Relaxed structures from a DFT study of Se on C's site at the coherent twin boundary on (111) in C (Fd-3m)

They can include metastable forms and reference structures, such as a clean host or a free molecule. Learned potentials proposed many of the starting structures, and made any amorphous part.

A guest at one site (C431Se), relaxed in r2SCAN:
432
Lattice="7.5515 -4.3599 0 0 8.7197 0 0 0 37.0507" pbc="T T T"
C 2.523 -0.062 1.449
C 7.546 4.298 1.449
C 1.259 6.462 1.437
C 6.284 -2.222 1.466
C 5.039 -0.045 1.488
C 1.259 2.136 1.466
C 3.785 2.138 1.466
C 6.293 2.132 1.482
C 0 4.31 1.488
C 2.518 4.31 1.488
C 5.031 4.315 1.488
C 3.776 6.492 1.482
C 7.534 -2.95 1.95
C 2.535 1.409 1.95
C 1.259 7.885 1.917
C 3.78 -0.774 1.992
C 6.297 -0.774 2.006
C 5.037 1.411 1.999
C 1.259 3.586 2.007
C 3.772 3.586 2.006
C 6.289 3.586 1.992
C 0 5.761 1.992
C 2.518 5.761 1.992
C 5.032 5.771 1.999
C 1.259 7.881 3.424
C 7.547 -2.97 3.46
C 3.783 -0.765 3.543
C 2.522 1.39 3.46
C 7.548 1.413 3.548
C 6.287 3.595 3.543
C 2.521 5.773 3.548
C 6.304 -0.771 3.566
C 5.034 1.419 3.55
C 1.259 3.594 3.567
C 3.765 3.589 3.566
C 5.035 5.779 3.55
C 1.259 0.565 3.683
C 7.545 2.866 4.041
C 2.524 7.226 4.041
C 5.044 -1.482 4.073
C 3.776 0.691 4.053
C 6.297 0.697 4.074
C 0.032 2.858 4.095
C 2.486 2.858 4.095
C 5.026 2.878 4.073
C 1.259 5.062 4.078
C 3.773 5.057 4.074
C 6.294 5.051 4.052
Se 1.259 0.91 5.496
C 2.533 -1.457 5.617
C 5.045 -1.439 5.629
C 3.813 0.739 5.625
C 6.294 0.752 5.633
C 5.024 2.921 5.629
C 7.536 2.903 5.617
C 1.259 5.117 5.636
C 3.775 5.112 5.633
C 6.257 5.099 5.625
C 7.55 -1.367 5.696
C 2.519 2.993 5.696
C 3.791 -2.165 6.142
C 5.061 0.023 6.144
C 6.278 2.194 6.142
C 5.009 4.383 6.144
C 1.259 6.569 6.146
C 6.298 -2.15 6.167
C 2.646 -0.041 6.187
C 7.54 0.067 6.169
C 3.771 2.21 6.167
C 7.423 4.319 6.187
C 2.529 4.426 6.169
C 1.259 2.515 6.405
C 7.537 -4.322 7.716
C 3.78 -2.139 7.7
C 6.291 -2.137 7.712
C 2.532 0.038 7.716
C 5.04 0.041 7.701
C 7.549 0.066 7.73
C 3.778 2.223 7.712
C 6.289 2.221 7.7
C 2.521 4.426 7.73
C 5.029 4.4 7.701
C 1.259 6.583 7.699
C 1.259 2.307 7.816
C 5.034 -2.864 8.222
C 7.547 -2.847 8.247
C 1.259 -0.685 8.213
C 3.787 -0.686 8.232
C 6.294 -0.676 8.231
C 2.523 1.513 8.247
C 5.036 1.496 8.222
C 7.546 1.507 8.23
C 3.775 3.683 8.231
C 6.282 3.674 8.232
C 2.523 5.867 8.23
C 1.259 3.731 8.314
C 5.033 -2.863 9.792
C 7.546 -2.859 9.803
C 1.259 -0.679 9.787
C 3.782 -0.684 9.794
C 6.294 -0.68 9.797
C 2.523 1.501 9.803
C 5.036 1.496 9.792
C 7.549 1.507 9.797
C 1.259 3.711 9.836
C 3.775 3.68 9.797
C 6.287 3.676 9.794
C 2.52 5.867 9.797
C 7.55 -4.315 10.309
C 3.778 -2.134 10.312
C 6.29 -2.135 10.314
C 2.519 0.044 10.309
C 5.037 0.044 10.312
C 7.547 0.056 10.329
C 1.259 2.232 10.322
C 3.779 2.225 10.314
C 6.291 2.226 10.312
C 2.522 4.416 10.329
C 5.033 4.404 10.312
C 1.259 6.589 10.31
C 0 0.039 11.848
C 2.517 0.039 11.848
C 5.035 0.041 11.85
C 5.035 4.401 11.85
C 1.259 6.583 11.849
C 3.777 -2.139 11.85
C 6.291 -2.139 11.85
C 7.547 0.046 11.858
C 1.259 2.221 11.853
C 3.778 2.221 11.85
C 6.292 2.221 11.85
C 2.522 4.406 11.858
C 6.293 -3.594 12.361
C 2.518 -1.414 12.362
C 5.034 -1.414 12.363
C 7.55 -1.413 12.364
C 1.259 0.765 12.362
C 3.776 0.766 12.361
C 6.291 0.768 12.367
C 2.519 2.947 12.364
C 5.035 2.946 12.363
C 1.259 5.129 12.365
C 3.778 5.128 12.367
C 0 7.306 12.362
C 6.293 -3.599 13.9
C 2.518 -1.419 13.9
C 5.035 -1.419 13.901
C 1.259 0.76 13.899
C 3.776 0.76 13.9
C 6.291 0.762 13.902
C 0 2.941 13.901
C 2.518 2.941 13.901
C 5.035 2.941 13.901
C 1.259 5.122 13.901
C 3.778 5.122 13.902
C 0 7.301 13.9
C 5.035 -2.874 14.413
C 1.259 -0.694 14.412
C 3.776 -0.694 14.412
C 6.293 -0.694 14.413
C 0 1.485 14.412
C 2.517 1.485 14.412
C 5.034 1.486 14.413
C 1.259 3.666 14.412
C 3.776 3.666 14.413
C 6.293 3.666 14.412
C 0 5.846 14.413
C 2.518 5.846 14.413
C 1.259 -0.7 15.949
C 3.776 -0.7 15.95
C 0 1.48 15.949
C 2.517 1.48 15.949
C 1.259 3.66 15.95
C 6.293 3.66 15.95
C 5.035 -2.879 15.95
C 6.293 -0.7 15.95
C 5.034 1.48 15.95
C 3.776 3.66 15.95
C 0 5.84 15.95
C 2.518 5.84 15.95
C 3.776 -2.154 16.462
C 6.293 -2.155 16.462
C 0 0.025 16.462
C 2.517 0.025 16.462
C 5.034 0.025 16.462
C 1.259 2.205 16.462
C 3.776 2.205 16.462
C 6.293 2.205 16.462
C 0 4.385 16.462
C 2.517 4.385 16.462
C 5.035 4.385 16.462
C 1.259 6.565 16.462
C 3.776 -2.16 17.999
C 6.293 -2.16 17.999
C 0 0.02 17.999
C 2.517 0.02 17.999
C 5.034 0.02 17.999
C 1.259 2.2 17.999
C 3.776 2.2 17.999
C 6.293 2.2 17.999
C 0 4.38 17.999
C 2.517 4.38 17.999
C 5.035 4.38 17.999
C 1.259 6.56 17.999
C 6.293 -3.615 18.511
C 2.517 -1.435 18.511
C 5.035 -1.435 18.511
C 1.259 0.745 18.511
C 3.776 0.745 18.511
C 6.293 0.745 18.511
C 0 2.925 18.511
C 2.517 2.925 18.511
C 5.035 2.925 18.511
C 1.259 5.105 18.511
C 3.776 5.105 18.511
C 0 7.284 18.511
C 6.293 -3.621 20.048
C 2.517 -1.441 20.048
C 5.035 -1.441 20.048
C 1.259 0.739 20.048
C 3.776 0.739 20.048
C 6.293 0.739 20.048
C 0 2.919 20.048
C 2.517 2.919 20.048
C 5.035 2.919 20.048
C 1.259 5.099 20.048
C 3.776 5.099 20.048
C 0 7.279 20.048
C 5.035 -2.896 20.56
C 1.259 -0.716 20.56
C 3.776 -0.716 20.56
C 6.293 -0.716 20.56
C 0 1.464 20.56
C 2.517 1.464 20.56
C 5.035 1.464 20.56
C 1.259 3.644 20.56
C 3.776 3.644 20.56
C 6.293 3.644 20.56
C 0 5.824 20.56
C 2.517 5.824 20.56
C 5.035 -2.901 22.098
C 1.259 -0.722 22.098
C 3.776 -0.722 22.098
C 6.293 -0.722 22.098
C 0 1.458 22.098
C 2.517 1.458 22.098
C 5.035 1.458 22.098
C 1.259 3.638 22.098
C 3.776 3.638 22.098
C 6.293 3.638 22.098
C 0 5.818 22.098
C 2.517 5.818 22.098
C 3.776 -2.177 22.61
C 6.293 -2.177 22.61
C 0 0.003 22.61
C 2.517 0.003 22.61
C 5.035 0.003 22.61
C 1.259 2.183 22.61
C 3.776 2.183 22.61
C 6.293 2.183 22.61
C 0 4.363 22.61
C 2.517 4.363 22.61
C 5.035 4.363 22.61
C 1.259 6.543 22.61
C 6.293 -2.182 24.147
C 2.517 -0.002 24.147
C 5.035 -0.002 24.147
C 1.259 2.178 24.147
C 3.776 2.178 24.147
C 6.293 2.178 24.147
C 0 4.358 24.147
C 2.517 4.358 24.147
C 5.035 4.358 24.147
C 1.259 6.538 24.147
C 3.776 6.538 24.147
C 0 8.718 24.147
C 5.035 -1.457 24.659
C 1.259 0.723 24.659
C 3.776 0.723 24.659
C 6.293 0.723 24.659
C 0 2.903 24.659
C 2.517 2.903 24.659
C 5.035 2.903 24.659
C 1.259 5.083 24.659
C 3.776 5.083 24.659
C 6.293 5.083 24.659
C 0 7.263 24.659
C 2.517 7.263 24.659
C 5.035 -1.463 26.195
C 1.259 0.717 26.195
C 3.776 0.717 26.195
C 6.293 0.717 26.195
C 0 2.897 26.195
C 2.517 2.897 26.195
C 5.035 2.897 26.195
C 1.259 5.077 26.195
C 3.776 5.077 26.195
C 6.293 5.077 26.195
C 0 7.257 26.195
C 2.517 7.257 26.195
C 3.776 -0.738 26.711
C 6.293 -0.738 26.711
C 0 1.442 26.711
C 2.517 1.442 26.711
C 5.035 1.442 26.711
C 1.259 3.622 26.711
C 3.776 3.622 26.711
C 6.293 3.622 26.711
C 0 5.802 26.711
C 2.517 5.802 26.711
C 5.035 5.802 26.711
C 1.259 7.982 26.711
C 3.776 -0.744 28.272
C 6.293 -0.744 28.272
C 0 1.436 28.272
C 2.517 1.436 28.272
C 5.035 1.436 28.272
C 1.259 3.615 28.272
C 3.776 3.616 28.272
C 6.293 3.616 28.272
C 0 5.795 28.272
C 2.517 5.795 28.272
C 5.035 5.796 28.272
C 1.259 7.975 28.272
C 5.035 -1.473 28.788
C 1.259 0.707 28.788
C 3.776 0.707 28.788
C 6.293 0.707 28.788
C 0 2.887 28.788
C 2.517 2.887 28.788
C 5.035 2.887 28.788
C 1.259 5.067 28.788
C 3.776 5.067 28.788
C 6.293 5.067 28.788
C 0 7.247 28.788
C 2.517 7.247 28.788
C 5.035 -1.478 30.324
C 1.259 0.702 30.323
C 3.776 0.702 30.324
C 6.293 0.702 30.323
C 0 2.881 30.323
C 2.517 2.881 30.323
C 5.035 2.882 30.324
C 1.259 5.061 30.323
C 3.776 5.062 30.323
C 6.293 5.062 30.324
C 0 7.242 30.323
C 2.517 7.242 30.323
C 6.293 -2.206 30.836
C 2.517 -0.026 30.836
C 5.035 -0.026 30.836
C 1.259 2.153 30.836
C 3.776 2.153 30.836
C 6.293 2.153 30.836
C 0 4.333 30.835
C 2.517 4.333 30.835
C 5.034 4.333 30.836
C 1.259 6.513 30.836
C 3.776 6.513 30.836
C 0 8.693 30.836
C 6.293 -2.212 32.373
C 2.517 -0.032 32.373
C 5.035 -0.032 32.373
C 1.259 2.147 32.372
C 3.776 2.148 32.373
C 6.293 2.148 32.373
C 0 4.327 32.372
C 2.518 4.327 32.372
C 5.034 4.328 32.373
C 1.259 6.507 32.373
C 3.776 6.508 32.373
C 0 8.688 32.373
C 3.776 -0.76 32.884
C 6.293 -0.76 32.885
C 0 1.42 32.886
C 2.518 1.42 32.886
C 5.035 1.42 32.885
C 1.259 3.598 32.884
C 3.776 3.6 32.885
C 6.293 3.6 32.884
C 0 5.778 32.884
C 2.518 5.778 32.884
C 5.034 5.78 32.885
C 1.259 7.959 32.885
C 3.776 -0.765 34.421
C 6.292 -0.765 34.423
C -0.001 1.415 34.423
C 2.518 1.415 34.423
C 5.036 1.415 34.423
C 1.259 3.592 34.42
C 3.777 3.595 34.423
C 6.293 3.595 34.421
C 0 5.772 34.421
C 2.517 5.772 34.421
C 5.033 5.775 34.423
C 1.259 7.953 34.422
C 5.033 -1.492 34.935
C 7.551 -1.493 34.935
C 1.259 0.686 34.935
C 3.778 0.687 34.935
C 6.294 0.686 34.937
C 2.518 2.867 34.935
C 5.036 2.868 34.935
C 7.551 2.863 34.931
C 1.259 5.04 34.93
C 3.776 5.046 34.937
C 6.291 5.047 34.935
C 2.518 7.223 34.931
C 5.032 -1.496 36.473
C 7.549 -1.497 36.473
C 1.259 0.68 36.471
C 3.78 0.683 36.472
C 6.294 0.682 36.478
C 2.52 2.863 36.473
C 5.037 2.864 36.473
C 7.551 2.855 36.465
C 1.259 5.032 36.465
C 3.775 5.041 36.478
C 6.289 5.042 36.472
C 2.518 7.215 36.465
C 6.286 -2.221 36.982
C 2.522 -0.052 36.974
C 5.037 -0.044 36.992
C 1.259 2.138 36.983
C 3.783 2.139 36.982
C 6.293 2.134 36.988
C 0 4.312 36.991
C 2.517 4.312 36.991
C 5.032 4.316 36.992
C 7.547 4.308 36.974
C 1.259 6.474 36.965
C 3.776 6.494 36.988

A guest at one site (C431Se), relaxed in r2SCAN:
432
Lattice="7.5515 -4.3599 0 0 8.7197 0 0 0 37.0507" pbc="T T T"
C 6.304 -2.187 1.469
C 2.545 -0.016 1.458
C 5.055 -0.01 1.488
C 1.282 2.178 1.464
C 3.812 2.18 1.457
C 6.312 2.169 1.487
C 0.017 4.348 1.49
C 2.537 4.349 1.487
C 5.053 4.351 1.49
C 1.276 6.509 1.457
C 3.795 6.527 1.488
C 0.014 8.701 1.464
C 2.569 1.464 1.946
C 1.276 7.943 1.946
C 5.055 -2.917 2.005
C 3.797 -0.739 1.996
C 6.312 -0.739 2.005
C 0.006 1.45 1.95
C 5.056 1.445 1.998
C 1.277 3.625 2.002
C 3.795 3.626 2.001
C 6.309 3.621 2.002
C 0.016 5.8 2.001
C 2.535 5.799 1.998
C 3.796 -0.739 3.548
C 0.026 1.438 3.473
C 2.571 1.444 3.458
C 1.293 7.951 3.458
C 5.057 -2.918 3.559
C 6.314 -0.741 3.559
C 5.051 1.444 3.552
C 1.276 3.631 3.555
C 3.787 3.626 3.556
C 6.304 3.619 3.556
C 0.012 5.807 3.557
C 2.533 5.804 3.552
C 1.353 0.673 3.69
C 2.536 -1.464 4.053
C 5.055 -1.465 4.075
C 3.794 0.715 4.052
C 6.304 0.718 4.074
C 0.033 2.895 4.078
C 2.525 2.907 4.068
C 5.039 2.897 4.076
C 1.269 5.087 4.076
C 3.789 5.081 4.074
C 6.32 5.064 4.078
C 0.004 7.259 4.068
Se 1.056 0.842 5.521
C 5.038 -1.456 5.629
C 3.784 0.728 5.619
C 6.273 0.726 5.633
C 5.016 2.903 5.632
C 1.252 5.104 5.632
C 3.766 5.103 5.633
C 2.519 7.258 5.619
C 7.503 2.853 5.66
C 0 2.97 5.66
C 2.539 2.975 5.66
C 6.237 5.053 5.66
C 3.779 -2.179 6.143
C 5.035 -0.004 6.143
C 6.297 -2.183 6.165
C 2.59 -0.043 6.171
C 7.528 0.046 6.159
C 6.254 2.15 6.151
C 3.767 2.189 6.155
C 2.523 4.408 6.15
C 4.982 4.356 6.16
C 1.246 6.542 6.156
C 1.304 2.461 6.309
C 7.329 4.179 6.311
C 3.762 -2.169 7.698
C 6.278 -2.172 7.709
C 2.503 0.007 7.708
C 5.018 0.005 7.698
C 7.531 0.025 7.714
C 3.762 2.19 7.704
C 6.262 2.175 7.714
C 2.505 4.388 7.714
C 5.002 4.364 7.714
C 1.243 6.545 7.704
C 1.258 2.251 7.764
C 7.489 4.323 7.765
C 7.528 -2.894 8.237
C 3.763 -0.72 8.225
C 6.276 -0.715 8.223
C 2.506 1.474 8.228
C 5.014 1.454 8.225
C 7.527 1.465 8.23
C 3.753 3.647 8.23
C 2.506 5.829 8.225
C 5.015 5.821 8.223
C 1.235 7.991 8.229
C 6.242 3.625 8.273
C 1.24 3.68 8.273
C 7.53 -2.895 9.796
C 3.761 -0.719 9.791
C 6.276 -0.716 9.791
C 2.501 1.464 9.793
C 5.014 1.458 9.793
C 7.531 1.467 9.796
C 3.753 3.643 9.796
C 6.256 3.633 9.814
C 1.24 3.664 9.814
C 2.502 5.827 9.793
C 5.016 5.822 9.791
C 1.241 8 9.793
C 3.759 -2.17 10.309
C 6.274 -2.17 10.31
C 2.5 0.009 10.307
C 5.017 0.008 10.309
C 7.531 0.016 10.318
C 1.241 2.194 10.312
C 3.757 2.189 10.31
C 6.27 2.185 10.32
C 2.501 4.376 10.319
C 5.009 4.369 10.319
C 7.53 4.367 10.312
C 1.241 6.55 10.31
C 3.76 -2.171 11.848
C 6.276 -2.171 11.848
C 2.501 0.009 11.846
C 5.018 0.008 11.848
C 1.242 2.189 11.848
C 3.759 2.188 11.848
C 7.535 4.368 11.848
C 1.243 6.549 11.848
C 7.532 0.011 11.852
C 6.275 2.185 11.853
C 2.503 4.372 11.853
C 5.014 4.37 11.852
C 6.276 -3.624 12.361
C 2.502 -1.444 12.36
C 5.018 -1.445 12.361
C 7.535 -1.444 12.361
C 1.243 0.735 12.36
C 3.76 0.735 12.36
C 6.275 0.734 12.365
C 2.502 2.916 12.361
C 5.017 2.915 12.363
C 7.535 2.914 12.361
C 1.242 5.096 12.363
C 3.76 5.097 12.365
C 6.279 -3.626 13.899
C 2.503 -1.446 13.898
C 5.02 -1.446 13.899
C 7.538 -1.446 13.899
C 1.245 0.734 13.898
C 3.762 0.734 13.898
C 6.278 0.733 13.901
C 2.503 2.914 13.899
C 5.02 2.914 13.9
C 7.538 2.914 13.899
C 1.245 5.094 13.9
C 3.762 5.095 13.901
C 5.021 -2.899 14.412
C 7.538 -2.9 14.411
C 1.245 -0.72 14.411
C 3.763 -0.72 14.411
C 6.28 -0.72 14.412
C 2.504 1.46 14.411
C 5.02 1.46 14.412
C 7.538 1.46 14.412
C 1.245 3.64 14.411
C 3.762 3.64 14.412
C 6.28 3.64 14.411
C 2.504 5.821 14.412
C 5.024 -2.901 15.949
C 7.541 -2.901 15.948
C 1.248 -0.721 15.948
C 3.765 -0.721 15.949
C 6.282 -0.721 15.949
C 2.506 1.459 15.948
C 5.023 1.459 15.949
C 7.54 1.459 15.949
C 1.248 3.639 15.949
C 3.765 3.639 15.949
C 6.282 3.639 15.949
C 2.506 5.819 15.949
C 7.541 -4.354 16.461
C 3.765 -2.174 16.461
C 6.283 -2.175 16.461
C 2.507 0.005 16.461
C 5.024 0.005 16.461
C 7.541 0.005 16.461
C 1.248 2.185 16.461
C 3.765 2.185 16.461
C 6.282 2.185 16.461
C 2.507 4.365 16.461
C 5.024 4.365 16.461
C 1.248 6.545 16.461
C 7.543 -4.356 17.998
C 3.768 -2.176 17.999
C 6.285 -2.176 17.999
C 2.509 0.004 17.998
C 5.026 0.004 17.999
C 7.543 0.004 17.999
C 1.25 2.184 17.998
C 3.768 2.184 17.999
C 6.285 2.184 17.999
C 2.509 4.364 17.999
C 5.026 4.364 17.999
C 1.25 6.544 17.999
C 6.286 -3.629 18.511
C 2.51 -1.449 18.511
C 5.027 -1.45 18.511
C 7.544 -1.45 18.511
C 1.251 0.73 18.511
C 3.768 0.73 18.511
C 6.285 0.73 18.511
C 2.51 2.91 18.511
C 5.027 2.91 18.511
C 7.544 2.91 18.511
C 1.251 5.09 18.511
C 3.768 5.09 18.511
C 6.288 -3.631 20.048
C 2.512 -1.451 20.048
C 5.029 -1.451 20.048
C 7.546 -1.451 20.048
C 1.253 0.729 20.048
C 3.771 0.729 20.048
C 6.288 0.729 20.048
C 2.512 2.909 20.048
C 5.029 2.909 20.048
C 7.546 2.909 20.048
C 1.253 5.089 20.048
C 3.771 5.089 20.048
C 5.03 -2.904 20.561
C 7.547 -2.904 20.561
C 1.254 -0.725 20.561
C 3.771 -0.725 20.561
C 6.288 -0.725 20.561
C 2.513 1.455 20.561
C 5.03 1.455 20.561
C 7.547 1.455 20.561
C 1.254 3.635 20.561
C 3.771 3.635 20.561
C 6.288 3.635 20.561
C 2.513 5.815 20.561
C 5.032 -2.906 22.098
C 7.549 -2.906 22.098
C 1.256 -0.726 22.098
C 3.773 -0.726 22.098
C 6.291 -0.726 22.098
C 2.515 1.454 22.098
C 5.032 1.454 22.098
C 7.549 1.454 22.098
C 1.256 3.634 22.098
C 3.773 3.634 22.098
C 6.291 3.634 22.098
C 2.515 5.814 22.098
C 7.55 -4.359 22.61
C 3.774 -2.179 22.61
C 6.291 -2.179 22.61
C 2.516 0 22.61
C 5.033 0 22.61
C 7.55 0 22.61
C 1.257 2.18 22.61
C 3.774 2.18 22.61
C 6.291 2.18 22.61
C 2.516 4.36 22.61
C 5.033 4.36 22.61
C 1.257 6.54 22.61
C 3.776 -2.181 24.148
C 6.294 -2.181 24.148
C 0.001 -0.001 24.148
C 2.518 -0.001 24.148
C 5.035 -0.001 24.148
C 1.259 2.179 24.148
C 3.776 2.179 24.148
C 6.294 2.179 24.148
C 0.001 4.359 24.148
C 2.518 4.359 24.148
C 5.035 4.359 24.148
C 1.259 6.539 24.148
C 6.294 -3.634 24.66
C 2.519 -1.454 24.66
C 5.036 -1.454 24.66
C 1.26 0.725 24.66
C 3.777 0.725 24.66
C 6.294 0.725 24.66
C 0.001 2.905 24.66
C 2.519 2.905 24.66
C 5.036 2.905 24.66
C 1.26 5.085 24.66
C 3.777 5.085 24.66
C 0.001 7.265 24.66
C 6.297 -3.636 26.196
C 2.521 -1.456 26.196
C 5.038 -1.456 26.196
C 1.262 0.724 26.196
C 3.779 0.724 26.196
C 6.297 0.724 26.196
C 0.004 2.904 26.196
C 2.521 2.904 26.196
C 5.038 2.904 26.196
C 1.262 5.084 26.196
C 3.779 5.084 26.196
C 0.004 7.264 26.196
C 5.039 -2.909 26.712
C 1.263 -0.729 26.712
C 3.78 -0.729 26.712
C 6.297 -0.729 26.712
C 0.004 1.45 26.712
C 2.521 1.45 26.712
C 5.039 1.45 26.712
C 1.263 3.63 26.712
C 3.78 3.63 26.712
C 6.297 3.63 26.712
C 0.004 5.81 26.712
C 2.521 5.81 26.712
C 5.041 -2.911 28.274
C 1.266 -0.731 28.274
C 3.783 -0.731 28.274
C 6.3 -0.731 28.274
C 0.007 1.449 28.274
C 2.524 1.449 28.274
C 5.041 1.449 28.274
C 1.265 3.629 28.274
C 3.783 3.629 28.274
C 6.3 3.629 28.274
C 0.007 5.809 28.274
C 2.524 5.809 28.274
C 6.301 -3.638 28.79
C 2.525 -1.458 28.79
C 5.042 -1.458 28.79
C 1.266 0.722 28.79
C 3.783 0.722 28.79
C 6.3 0.722 28.79
C 0.008 2.902 28.79
C 2.525 2.902 28.79
C 5.042 2.902 28.79
C 1.266 5.082 28.79
C 3.783 5.082 28.79
C 0.008 7.262 28.79
C 6.303 -3.639 30.326
C 2.527 -1.459 30.326
C 5.044 -1.459 30.326
C 1.268 0.721 30.326
C 3.786 0.721 30.326
C 6.303 0.721 30.326
C 0.01 2.901 30.326
C 2.527 2.901 30.326
C 5.044 2.901 30.326
C 1.268 5.08 30.326
C 3.786 5.081 30.326
C 0.01 7.261 30.326
C 3.786 -2.186 30.838
C 6.303 -2.186 30.838
C 0.011 -0.006 30.838
C 2.528 -0.006 30.838
C 5.045 -0.006 30.838
C 1.269 2.173 30.838
C 3.786 2.174 30.838
C 6.304 2.174 30.838
C 0.01 4.353 30.838
C 2.528 4.353 30.838
C 5.045 4.354 30.838
C 1.269 6.533 30.838
C 3.788 -2.188 32.376
C 6.305 -2.187 32.376
C 0.013 -0.007 32.375
C 2.53 -0.008 32.376
C 5.047 -0.007 32.376
C 1.271 2.172 32.375
C 3.789 2.173 32.376
C 6.306 2.172 32.375
C 0.013 4.352 32.375
C 2.53 4.352 32.375
C 5.047 4.353 32.375
C 1.271 6.532 32.376
C 5.047 -2.914 32.888
C 1.272 -0.735 32.888
C 3.789 -0.734 32.888
C 6.306 -0.734 32.888
C 0.013 1.446 32.888
C 2.531 1.445 32.888
C 5.048 1.446 32.888
C 1.272 3.625 32.887
C 3.79 3.626 32.888
C 6.307 3.626 32.887
C 0.013 5.804 32.888
C 2.531 5.804 32.888
C 5.049 -2.915 34.426
C 3.791 -0.736 34.424
C 6.308 -0.735 34.426
C 0.015 1.445 34.427
C 2.534 1.445 34.426
C 5.051 1.445 34.425
C 1.274 3.623 34.424
C 3.793 3.625 34.425
C 6.309 3.625 34.424
C 0.015 5.802 34.425
C 2.533 5.802 34.425
C 1.274 7.983 34.426
C 6.308 -3.642 34.938
C 5.048 -1.462 34.938
C 1.275 0.717 34.938
C 3.794 0.718 34.937
C 6.309 0.717 34.94
C 0.015 2.898 34.938
C 2.535 2.899 34.936
C 5.054 2.899 34.936
C 1.274 5.073 34.936
C 3.792 5.077 34.94
C 0.016 7.255 34.936
C 2.534 7.255 34.937
C 6.308 -3.643 36.476
C 5.049 -1.462 36.476
C 1.277 0.716 36.476
C 3.798 0.718 36.473
C 6.311 0.716 36.481
C 0.016 2.898 36.476
C 2.539 2.899 36.473
C 5.057 2.899 36.472
C 1.276 5.07 36.472
C 3.794 5.076 36.481
C 0.017 7.251 36.473
C 2.536 7.251 36.473
C 6.304 -2.186 36.985
C 2.541 -0.014 36.98
C 5.054 -0.01 36.994
C 1.279 2.175 36.984
C 3.805 2.176 36.978
C 6.312 2.169 36.992
C 0.017 4.349 36.994
C 2.536 4.349 36.992
C 5.053 4.351 36.994
C 1.276 6.516 36.978
C 3.794 6.528 36.994
C 0.015 8.705 36.984
